Relaxed structures from a DFT study of gaseous Pt(MeCp)Me3; name: trimethyl(methylcyclopentadienyl)platinum

They can include metastable forms and fragments. An ion may have rearranged or come apart. Learned potentials proposed many of the starting structures.

The neutral form of Pt(MeCp)Me3 (9 C, 16 H and 1 Pt atoms, singlet), relaxed in ωB97X-D3(BJ):
26
pbc="F F F"
Pt 0.328 -0.378 0.094
C -1.521 0.424 1.218
C -1.629 0.861 -0.141
C -1.646 2.286 -0.61
C -1.726 -0.297 -0.965
C -1.713 -1.457 -0.111
C -1.593 -1.011 1.227
H -1.455 1.071 2.092
H -1.308 2.361 -1.654
H -0.989 2.915 0.009
H -2.666 2.698 -0.552
H -1.836 -0.297 -2.049
H -1.786 -2.494 -0.439
H -1.544 -1.647 2.11
C 1.697 -0.889 1.53
H 1.445 -0.369 2.469
H 2.722 -0.614 1.245
H 1.662 -1.976 1.703
C 1.595 1.158 -0.375
H 1.585 1.901 0.439
H 1.243 1.637 -1.303
H 2.629 0.821 -0.529
C 1.473 -1.514 -1.173
H 1.319 -1.182 -2.212
H 2.544 -1.442 -0.939
H 1.17 -2.569 -1.086

The cation of Pt(MeCp)Me3 (9 C, 16 H and 1 Pt atoms, charge +1, doublet), relaxed in ωB97X-D3(BJ):
26
pbc="F F F"
Pt 0.411 -0.179 0.069
C -1.41 0.92 1.058
C -1.738 0.761 -0.344
C -2.015 1.852 -1.317
C -1.775 -0.663 -0.614
C -1.525 -1.347 0.584
C -1.295 -0.354 1.633
H -1.304 1.874 1.574
H -1.762 1.554 -2.344
H -1.476 2.774 -1.055
H -3.095 2.084 -1.296
H -1.992 -1.113 -1.583
H -1.518 -2.429 0.722
H -1.088 -0.575 2.68
C 1.603 -1.506 1.133
H 1.547 -1.212 2.189
H 2.638 -1.468 0.782
H 1.181 -2.505 0.97
C 1.901 1.137 0.511
H 1.835 1.443 1.565
H 1.69 2.005 -0.138
H 2.904 0.752 0.295
C 1.45 -0.873 -1.538
H 1.158 -0.2 -2.364
H 2.536 -0.833 -1.397
H 1.14 -1.9 -1.777

The anion of Pt(MeCp)Me3 (9 C, 16 H and 1 Pt atoms, charge -1, doublet), relaxed in ωB97X-D3(BJ):
26
pbc="F F F"
Pt 0.913 0.445 0.43
C -2.013 -1.31 -1.203
C -1.766 -0.884 0.088
C -1.904 -1.695 1.347
C -1.301 0.497 0.033
C -1.389 0.886 -1.368
C -1.779 -0.21 -2.111
H -2.294 -2.328 -1.493
H -2.59 -1.216 2.069
H -0.933 -1.817 1.859
H -2.299 -2.701 1.128
H -1.57 1.2 0.834
H -1.135 1.875 -1.759
H -1.848 -0.26 -3.202
C 2.896 0.426 1.008
H 3.056 1.025 1.925
H 3.537 0.859 0.216
H 3.265 -0.599 1.205
C 0.903 2.505 0.689
H 0.606 2.652 1.748
H 0.16 3 0.043
H 1.895 2.962 0.541
C 1.35 -1.104 -0.861
H 0.613 -1.139 -1.678
H 2.38 -1.057 -1.251
H 1.246 -2.014 -0.237
